Relaxed structures: C2/c Nb2O5(001) on Cmc21 Ag2GeS3(100)

3 cells of Nb2O5(001) on 2 of Ag2GeS3(100), with [1-30] along [01-1]; the film is strained by +0.7% and −4.2% in the plane and +2.0% along its normal. The learned potential PET-MAD placed the film on the substrate, for up to three pairs of terminations. DFT then relaxed up to 6 Å on each side of the interface, with the rest of the substrate held and the rest of the film rigid, and the same atoms of each slab alone.

The strained slab of C2/c Nb2O5(001) alone (42 Nb and 105 O atoms), relaxed in r2SCAN+rVV10:
147
Lattice="6.4303 6.995 0 -6.4303 6.995 0 0 0 33.6" pbc="T T F"
O 3.061 4.709 7.03
O -3.369 7.041 7.03
O 3.061 9.373 7.03
O 1.855 2.363 7.928
O 1.855 7.027 7.928
O 1.855 11.69 7.928
O -1.262 5.564 8.159
O 5.169 7.895 8.159
O -1.262 10.227 8.159
Nb 3.266 3.731 8.397
Nb -3.164 6.063 8.397
Nb 3.266 8.394 8.397
Nb 0.519 1.34 8.736
Nb 0.519 6.003 8.736
Nb 0.519 10.666 8.736
O 1.429 4.499 9.332
O -5.002 6.831 9.332
O 1.429 9.163 9.332
O -2.479 2.796 9.732
O 3.952 5.128 9.732
O -2.478 7.459 9.732
O 0.273 2.227 10.256
O 0.273 6.89 10.256
O 0.273 11.554 10.255
O -3.538 5.152 10.717
O 2.893 7.484 10.717
O -3.538 9.815 10.717
Nb -2.431 3.712 11.309
O -0.667 4.441 11.279
Nb 3.999 6.044 11.309
O 5.763 6.773 11.279
Nb -2.431 8.376 11.309
O -0.667 9.104 11.279
Nb 1.14 3.726 11.373
Nb -5.29 6.057 11.373
Nb 1.14 8.389 11.373
O 2.175 5.194 12.012
O -4.256 7.526 12.012
O 2.175 9.858 12.012
O -1.734 2.244 12.544
O -1.734 6.907 12.544
O -1.734 11.571 12.544
O 1.104 2.814 12.92
O 1.104 7.477 12.92
O 1.104 12.14 12.92
O -2.762 4.495 13.411
O 3.668 6.826 13.411
O -2.762 9.158 13.411
O 0.087 0.606 14.059
O 0.087 5.269 14.059
Nb -1.687 5.958 14.089
Nb 1.872 5.973 14.051
Nb -4.558 8.305 14.051
Nb 4.743 8.29 14.089
O 0.087 9.933 14.059
Nb -1.687 10.621 14.089
Nb 1.872 10.636 14.051
O 2.908 4.502 14.738
O -3.522 6.834 14.738
O 2.908 9.165 14.738
O -0.982 2.79 15.255
O -0.982 7.453 15.255
O -0.982 12.117 15.255
O 1.84 2.226 15.608
O 1.84 6.889 15.608
O 1.84 11.553 15.608
O -2.048 5.179 16.133
O 4.383 7.511 16.133
O -2.048 9.843 16.133
Nb -1.01 3.705 16.813
Nb 2.549 3.72 16.779
O 0.772 4.404 16.809
Nb 5.42 6.037 16.813
Nb -3.881 6.052 16.779
O -5.658 6.736 16.809
Nb -1.01 8.368 16.813
Nb 2.549 8.384 16.779
O 0.772 9.067 16.809
O 3.623 5.182 17.456
O -2.807 7.514 17.456
O 3.623 9.845 17.456
O -0.286 2.22 18
O -0.286 6.883 18
O -0.286 11.546 18
O -3.836 5.127 18.328
O 2.594 7.458 18.328
O -3.836 9.79 18.328
O -1.312 4.495 18.872
O 5.118 6.826 18.872
O -1.312 9.158 18.872
Nb -3.108 3.641 19.512
O 1.537 5.269 19.52
Nb 3.322 5.973 19.512
O -4.893 7.601 19.52
Nb -3.108 8.305 19.512
O 1.537 9.933 19.52
Nb -0.237 1.295 19.55
Nb -0.237 5.958 19.55
Nb -0.237 10.621 19.55
O -2.072 6.834 20.199
O 4.358 9.165 20.199
O -2.072 11.497 20.199
O 0.469 2.79 20.716
O 0.469 7.453 20.716
O 0.469 12.117 20.716
O -3.106 4.577 21.064
O 3.324 6.908 21.064
O -3.106 9.24 21.064
O -0.582 5.189 21.593
O 5.848 7.52 21.593
O -0.582 9.852 21.593
Nb 0.435 3.721 22.247
Nb 0.435 8.384 22.247
Nb 0.435 13.048 22.247
O 2.253 4.427 22.337
Nb -2.417 6.049 22.292
O -4.177 6.758 22.337
Nb 4.013 8.38 22.292
O 2.253 9.09 22.337
Nb -2.417 10.712 22.292
O -1.307 2.821 22.919
O -1.307 7.485 22.919
O -1.307 12.148 22.919
O 1.316 2.232 23.366
O 1.316 6.895 23.366
O 1.316 11.559 23.366
O -2.368 5.13 23.875
O 4.063 7.462 23.875
O -2.368 9.794 23.875
O 0.154 4.516 24.287
O -6.277 6.848 24.287
O 0.154 9.179 24.287
Nb 1.067 1.35 24.883
Nb 1.067 6.014 24.883
Nb 1.067 10.677 24.883
Nb -1.682 3.748 25.211
Nb 4.748 6.08 25.211
Nb -1.682 8.411 25.211
O 2.847 5.558 25.461
O -3.583 7.89 25.461
O 2.847 10.222 25.461
O -0.26 2.38 25.704
O -0.26 7.044 25.704
O -0.26 11.707 25.704
O -1.494 4.711 26.595
O 4.936 7.043 26.595
O -1.494 9.374 26.595
